Relaxed structures from a DFT study of an O vacancy near the interface of SiO2 on Si(111)

They can include metastable forms and reference structures, such as a clean host or a free molecule. Learned potentials proposed many of the starting structures, and made any amorphous part.

A periodic cell (H12O169Si364), relaxed in HSE06:
545
Lattice="11.5491 13.3358 0 -11.5491 13.3358 0 -0.2515 0.7446 30.4363" pbc="T T T"
Si 7.587 13.614 0.396
Si -1.998 3.634 0.591
Si -2.012 16.959 0.559
Si -0.104 0.283 0.695
Si 0.02 6.902 0.735
Si 3.74 6.917 0.739
Si -5.949 10.337 0.695
Si -1.964 10.267 0.675
Si 1.844 10.284 0.727
Si 5.606 10.354 0.672
Si -3.948 13.545 0.655
Si -0.104 13.624 0.696
Si 1.949 16.799 0.749
Si 0.016 20.247 0.732
Si 3.751 20.275 0.744
Si -1.966 23.615 0.664
Si 1.848 23.622 0.737
Si 1.951 3.457 0.76
Si -7.777 13.735 0.798
Si 3.768 13.731 0.792
Si -5.877 16.937 0.838
Si 5.668 16.954 0.83
Si -3.936 20.189 0.848
Si -3.932 6.86 0.865
Si 7.589 9.174 1.332
Si -3.959 9.176 1.356
Si 9.486 12.52 1.374
Si 5.711 12.565 1.417
Si -3.903 15.803 1.405
Si -0.093 15.848 1.444
Si 7.64 15.8 1.366
Si -0.088 2.505 1.458
Si 1.884 5.722 1.503
Si -1.939 5.815 1.508
Si -0.06 9.14 1.491
Si -7.8 9.159 1.527
Si 3.755 9.156 1.494
Si -9.701 12.526 1.459
Si -5.881 12.527 1.51
Si -2.008 12.481 1.47
Si 1.846 12.523 1.454
Si -1.943 19.143 1.486
Si 1.888 19.068 1.485
Si -0.064 22.487 1.492
Si -5.891 19.157 1.586
Si 5.658 19.167 1.594
Si -7.731 15.844 1.768
Si 3.818 15.847 1.755
Si 7.613 9.166 3.737
Si -0.079 2.495 3.83
Si -0.074 9.145 3.841
Si -3.934 9.165 3.757
Si 3.775 9.156 3.844
Si -9.704 12.503 3.824
Si -2.004 12.486 3.827
Si 1.844 12.502 3.819
Si 5.708 12.52 3.793
Si 9.519 12.504 3.757
Si -3.905 15.811 3.792
Si -0.082 15.834 3.82
Si 7.641 15.811 3.761
Si -1.967 19.141 3.84
Si 1.866 19.118 3.848
Si -0.078 22.485 3.839
Si -1.965 5.81 3.856
Si 1.865 5.779 3.861
Si -7.778 9.157 3.871
Si -5.863 12.501 3.863
Si -5.867 19.163 3.915
Si 5.681 19.166 3.921
Si 3.788 15.83 4.043
Si -7.76 15.829 4.054
Si -3.911 4.698 4.591
Si -2.015 8.049 4.601
Si 1.853 8.024 4.609
Si -5.837 8.067 4.636
Si 5.712 8.067 4.622
Si -7.79 11.387 4.64
Si -3.929 11.37 4.604
Si -0.075 11.377 4.609
Si 3.78 11.396 4.595
Si 7.619 11.377 4.574
Si -1.994 14.708 4.613
Si 9.546 14.708 4.597
Si -3.91 18.037 4.6
Si -0.061 18.036 4.648
Si -2.019 21.384 4.587
Si 1.846 21.359 4.612
Si -0.098 24.728 4.574
Si -0.062 4.698 4.658
Si 3.777 4.727 4.731
Si -9.725 14.704 4.67
Si -5.807 14.706 4.678
Si 1.824 14.705 4.659
Si 5.745 14.708 4.657
Si 3.774 18.063 4.726
Si 7.627 11.371 6.944
Si -0.092 24.719 6.941
Si -3.912 4.706 6.952
Si -0.066 4.705 7.003
Si -2.006 8.045 6.971
Si 1.854 8.033 6.962
Si -5.838 8.058 6.99
Si 5.711 8.06 6.979
Si -7.782 11.382 6.997
Si -3.92 11.366 6.967
Si -0.079 11.375 6.966
Si 3.777 11.385 6.964
Si -9.718 14.7 7.023
Si -5.823 14.701 7.02
Si -1.998 14.708 6.973
Si 1.831 14.7 7.014
Si 5.727 14.7 7.003
Si 9.547 14.706 6.962
Si -3.912 18.046 6.959
Si -0.066 18.043 6.995
Si -2.01 21.381 6.959
Si 1.85 21.369 6.964
Si 3.779 4.719 7.055
Si 3.776 18.054 7.051
Si -1.999 3.594 7.75
Si 1.846 10.258 7.737
Si 1.827 23.595 7.736
Si -0.097 0.25 7.781
Si 1.849 3.593 7.795
Si -3.923 6.927 7.767
Si -0.071 6.938 7.758
Si 3.784 6.95 7.775
Si -5.846 10.277 7.775
Si -1.996 10.264 7.769
Si 5.705 10.28 7.76
Si -7.771 13.604 7.79
Si -3.906 13.58 7.773
Si -0.092 13.585 7.785
Si 3.78 13.602 7.774
Si 7.641 13.58 7.766
Si -5.824 16.935 7.766
Si -1.998 16.933 7.752
Si 1.847 16.928 7.789
Si 5.724 16.932 7.756
Si -3.925 20.268 7.765
Si -0.076 20.274 7.753
Si 3.781 20.284 7.775
Si -2.001 23.603 7.752
Si -1.998 3.601 10.099
Si 1.852 3.597 10.139
Si -3.924 6.931 10.133
Si -0.061 6.936 10.118
Si 3.783 6.936 10.121
Si 1.834 10.246 10.095
Si -5.844 10.272 10.13
Si -1.993 10.266 10.134
Si 5.704 10.274 10.119
Si -3.917 13.579 10.123
Si -0.098 13.582 10.142
Si 3.778 13.6 10.141
Si 7.631 13.579 10.117
Si 11.45 13.583 10.139
Si -5.817 16.935 10.109
Si -1.998 16.938 10.099
Si 1.85 16.93 10.133
Si 5.731 16.931 10.1
Si -3.926 20.271 10.132
Si -0.063 20.274 10.112
Si 3.782 20.27 10.12
Si -1.997 23.605 10.121
Si 1.826 23.584 10.094
Si -7.772 13.604 10.155
Si -0.088 2.484 10.884
Si -1.984 5.828 10.886
Si 1.866 5.821 10.915
Si -0.083 9.142 10.945
Si -7.785 9.16 10.872
Si -3.914 9.161 10.915
Si 3.769 9.16 10.876
Si -9.712 12.462 10.881
Si -5.841 12.487 10.934
Si 1.84 12.46 10.878
Si 5.708 12.487 10.928
Si -3.901 15.803 10.886
Si -0.089 15.819 10.884
Si 3.802 15.849 10.882
Si 7.647 15.802 10.884
Si -7.746 15.854 10.894
Si -5.855 19.146 10.912
Si 5.695 19.141 10.907
Si -1.985 19.166 10.88
Si 1.863 19.155 10.907
Si -3.916 22.502 10.91
Si -0.089 22.481 10.937
Si -2.02 12.478 10.961
Si 9.528 12.478 10.957
Si -0.081 2.487 13.225
Si -1.968 5.832 13.235
Si 3.762 9.155 13.216
Si -9.72 12.444 13.226
Si 1.829 12.442 13.222
Si -3.887 15.798 13.232
Si -0.084 15.82 13.225
Si 7.661 15.798 13.232
Si -7.731 15.882 13.24
Si 3.817 15.875 13.228
Si -1.968 19.169 13.226
Si 3.76 22.489 13.212
Si 1.878 5.818 13.277
Si -0.1 9.129 13.326
Si -3.911 9.163 13.277
Si -5.845 12.488 13.298
Si -2.047 12.485 13.333
Si 5.703 12.487 13.293
Si 9.504 12.486 13.33
Si -5.861 19.135 13.273
Si 5.688 19.127 13.267
Si 1.876 19.152 13.267
Si -3.912 22.504 13.272
Si -0.101 22.47 13.315
Si -9.661 14.708 13.837
Si 1.886 14.705 13.829
Si -3.884 4.694 13.94
Si -5.855 8.04 13.942
Si -3.884 18.032 13.929
Si -0.053 4.703 14.023
Si 5.695 8.047 13.951
Si -7.781 11.357 14.02
Si 3.767 11.359 14.021
Si -5.831 14.741 14.022
Si 5.718 14.738 14.019
Si -0.055 18.038 14.015
Si 1.866 21.371 14.045
Si -2.039 8.011 14.142
Si 1.87 8.035 14.059
Si -0.12 11.37 14.062
Si -1.977 14.722 14.114
Si 9.575 14.724 14.108
Si -2.036 21.351 14.124
Si -0.118 24.708 14.067
Si -3.961 11.352 14.179
Si 7.589 11.356 14.177
Si -7.777 18.069 14.192
Si 3.769 18.061 14.175
Si -9.619 14.685 16.119
Si 1.925 14.679 16.11
Si -3.856 17.996 16.242
Si -5.862 8.031 16.259
Si 5.695 8.049 16.27
Si 7.691 17.988 16.257
Si -0.02 4.712 16.371
Si 1.882 8.035 16.416
Si -7.811 11.342 16.366
Si 3.732 11.343 16.366
Si -0.183 11.359 16.418
Si 5.715 14.742 16.362
Si -5.834 14.751 16.364
Si -0.022 18.047 16.361
Si 1.878 21.371 16.398
Si -0.176 24.698 16.425
Si -2.085 7.942 16.545
Si -1.949 14.742 16.506
Si 9.608 14.746 16.497
Si -2.07 21.285 16.519
Si -4.011 11.326 16.596
Si 7.546 11.335 16.595
Si -7.774 18.083 16.644
Si 3.768 18.063 16.619
Si -7.749 13.584 17.022
Si 0.067 13.619 17.049
Si 3.795 13.584 17.02
Si 1.76 10.275 17.091
Si -11.478 13.625 17.056
Si 1.812 16.782 17.14
Si 1.768 23.61 17.09
Si 1.821 3.455 17.151
Si -1.928 3.676 17.242
Si -4.117 6.776 17.178
Si -0.042 6.926 17.174
Si -3.943 13.635 17.163
Si 7.618 13.643 17.161
Si -5.745 16.983 17.157
Si -1.932 17.016 17.234
Si 5.796 16.97 17.156
Si -4.092 20.128 17.15
Si -0.038 20.261 17.162
Si 3.865 7.071 17.336
Si -5.995 10.144 17.269
Si -2.069 10.169 17.309
Si 5.559 10.167 17.274
Si 3.848 20.379 17.299
Si -2.065 23.502 17.302
H -7.806 13.619 18.501
H 3.737 13.623 18.498
O -11.007 13.8 18.636
O 0.552 13.787 18.625
O 1.527 2.996 18.726
O -4.68 6.445 18.721
O 1.636 10.308 18.721
O 1.515 16.327 18.715
O -4.613 19.803 18.705
O 1.668 23.643 18.722
O -4.137 13.835 18.788
O 7.45 13.859 18.786
O -5.391 17.217 18.762
O 6.122 17.195 18.766
O -1.806 3.9 18.882
O 4.169 7.483 18.932
O -6.297 9.825 18.881
O 5.255 9.886 18.892
O -1.811 17.251 18.871
O 4.132 20.76 18.904
O -2.023 23.29 18.949
O -2.02 9.99 18.959
Si 0.179 6.815 19.503
Si -10.351 14.971 19.542
Si 1.19 14.965 19.532
Si 0.177 20.164 19.492
Si -4.967 18.512 19.647
Si 6.545 18.48 19.668
Si -7 8.704 19.848
H 1.229 5.839 19.87
Si 4.554 8.778 19.876
H 1.222 19.186 19.871
O -1.281 19.613 20.035
O -1.274 6.255 20.055
O 0.615 8.278 20.108
Si 1.61 9.568 20.146
O -3.616 11.668 20.142
O 7.981 11.682 20.109
O 0.613 21.628 20.094
Si 1.633 22.896 20.143
Si -2.022 4.812 20.217
Si -3.532 13.276 20.159
Si 8.033 13.289 20.161
Si -2.009 18.162 20.208
O -2.005 13.751 20.31
O -9.009 14.43 20.258
O 2.532 14.436 20.256
O -3.615 4.902 20.449
Si -2.666 10.386 20.386
O 9.542 13.795 20.368
Si -2.64 23.725 20.377
O 3.142 9.225 20.522
O -3.601 18.244 20.465
O 3.157 22.517 20.516
O 0.132 1.907 20.718
O 0.111 15.23 20.698
O 5.316 18.621 20.73
O -6.22 18.723 20.664
O -3.556 9.216 21.045
O -6.004 8.451 21.123
O -3.542 22.59 21.078
O 5.534 8.602 21.182
O 1.095 10.649 21.216
O 1.142 23.983 21.221
O -1.515 10.725 21.445
O 7.183 13.826 21.386
O -4.328 13.864 21.399
Si -0.928 14.218 21.41
Si 10.655 14.228 21.444
O -1.469 24.064 21.41
O -6.782 14.709 21.536
O 4.758 14.769 21.527
O -1.378 17.506 21.524
O -1.443 4.15 21.552
Si -8.377 14.791 21.691
Si 3.16 14.82 21.683
O -0.165 12.903 21.944
O -0.129 26.235 21.937
Si -4.822 9.1 22.047
Si -0.132 11.292 22.021
Si -0.095 24.624 22.012
Si 6.75 9.204 22.099
O -8.821 16.285 22.134
O 2.696 16.315 22.11
Si -6.349 18.844 22.273
Si 5.188 18.764 22.341
Si -5.522 14.197 22.39
Si 6.009 14.224 22.373
O 1.395 6.787 22.581
O -5.229 10.547 22.639
O -1.588 15.108 22.597
O 1.428 20.247 22.586
O 6.467 10.672 22.724
O 10.047 15.105 22.669
O 6.649 19.32 22.723
O -4.908 19.433 22.675
O 3.948 6.432 22.757
O -8.896 13.766 22.839
O 2.655 13.793 22.837
O 3.955 19.732 22.789
Si -1.109 3.337 22.891
H 0.605 7.182 22.949
Si -1.13 16.653 22.859
O -6.411 17.428 23.047
H 0.661 20.682 22.96
O 0.438 3.455 23.232
O -5.957 12.916 23.235
O 5.528 12.976 23.244
O 5.067 17.394 23.205
O 0.404 16.645 23.27
O -4.41 8.314 23.42
O -5.001 15.295 23.434
O 6.587 15.315 23.395
Si 1.997 3.382 23.519
Si 1.972 16.711 23.51
O -4.424 21.73 23.469
O 0.021 24.159 23.54
Si 2.559 6.327 23.608
O 0.009 10.841 23.551
Si 2.549 19.688 23.611
Si -5.502 11.529 23.883
Si 6.069 11.646 23.946
Si -4.504 6.822 24.029
O 2.348 18.158 24.041
Si -4.516 20.216 24.014
O 2.473 4.794 24.076
O -1.862 17.333 24.111
O -1.831 3.974 24.174
Si 5.993 16.546 24.225
Si -5.575 16.604 24.151
Si -9.274 14.027 24.399
Si 2.298 14.053 24.403
O -9.213 15.616 24.65
O 2.416 15.643 24.642
O -3.124 19.641 24.632
O -3.113 6.27 24.679
O -10.786 13.568 24.67
O 0.776 13.632 24.684
O -6.727 11.039 24.804
O 4.84 11.058 24.804
O -4.327 17.373 24.795
O 7.235 17.351 24.82
O 2.312 10.865 24.929
O -4.219 11.745 24.861
H -1.662 13.102 24.872
H 9.859 13.106 24.897
O 2.357 7.139 25.004
Si 0.729 10.582 24.959
O 7.27 12.027 24.99
O 2.388 20.47 25.028
Si 0.722 23.904 24.959
O 2.299 24.212 24.959
Si -2.899 4.703 25.108
Si -2.909 18.075 25.058
O -5.743 19.943 25.057
O 5.813 19.928 25.076
O 0.58 9.024 25.302
O -8.228 13.24 25.343
O 3.319 13.236 25.348
O 0.594 22.341 25.289
O -6.558 16.244 25.377
O 5.138 16.062 25.508
Si -7.998 11.657 25.584
Si 3.552 11.651 25.575
Si -0.414 13.076 25.63
Si -0.429 26.385 25.633
O 0.038 11.563 26.04
O -0.005 24.863 26.036
Si 1.456 7.924 26.09
Si 1.477 21.26 26.1
Si -4.011 11.968 26.454
Si 7.49 12.006 26.601
O -2.465 17.966 26.608
Si -5.808 19.615 26.645
O -2.508 4.544 26.668
Si 5.738 19.594 26.662
O -4.032 13.531 26.849
O -2.61 11.289 26.902
O 8.911 11.291 26.916
Si -6.45 16.617 26.944
O 0.326 7.121 26.952
O -0.581 13.971 26.951
O 10.999 13.952 26.953
Si 5.152 16.563 27.047
O 0.346 20.458 26.963
O 5.825 18.037 27.07
O -5.717 18.059 27.056
O -4.524 7.045 27.186
O 2.451 8.559 27.198
O 6.337 11.099 27.23
O -7.782 11.446 27.176
O 3.749 11.418 27.167
O -4.522 20.411 27.164
O 2.47 21.914 27.199
O 4.36 6.795 27.266
O -5.184 11.245 27.265
O 7.434 13.441 27.348
O 4.362 20.121 27.287
O -7.89 16.698 27.641
O 3.665 16.656 27.638
O -5.626 15.466 27.703
O -0.606 3.131 27.81
O -0.919 9.368 27.8
O -3.061 15.735 27.819
O -0.621 16.491 27.806
O -0.919 22.7 27.775
O -9.948 15.135 27.902
O 1.569 15.141 27.9
Si -2.135 17.039 27.895
Si 0.008 1.652 28.04
Si -2.12 3.664 27.97
Si 3.721 8.038 28.049
O -6.663 9.223 28.025
Si -6.532 10.827 28.004
Si 4.984 10.795 28.012
Si -4.249 14.682 27.96
Si -0.024 15.004 28.041
O 5.957 15.521 27.983
Si 3.762 21.41 28.03
O -2.087 7.048 28.075
Si -0.649 7.779 28.074
O 4.821 9.203 28.134
Si -2.235 10.271 28.098
O 8.529 15.668 28.058
O -2.081 20.378 28.076
Si -0.645 21.116 28.069
Si -2.228 23.603 28.096
Si -3.575 7.63 28.311
O -3.473 9.239 28.277
Si -3.571 20.961 28.309
O -3.457 22.568 28.31
Si 7.29 14.692 28.38
Si -8.848 15.989 28.715
Si 2.68 15.982 28.709
O -2.333 17.761 29.335
O -2.265 4.467 29.37
O -0.386 1.068 29.489
O -0.008 7.603 29.538
O 3.329 7.593 29.538
O -2.068 11.104 29.467
O -6.478 11.341 29.523
O 5.089 11.391 29.5
O -4.254 14.077 29.455
O -0.431 14.422 29.49
O -0.008 20.956 29.536
O 3.387 21.024 29.539
O -2.045 24.443 29.458
O 1.979 3.814 29.604
O -8.041 14.921 29.637
O 3.469 14.902 29.631
O 1.977 17.158 29.592
O -4.246 7.219 29.702
H 1.598 11.002 29.672
O -4.255 20.529 29.688
H 1.615 24.333 29.682
H -6.288 17.696 29.795
H 5.239 17.737 29.79
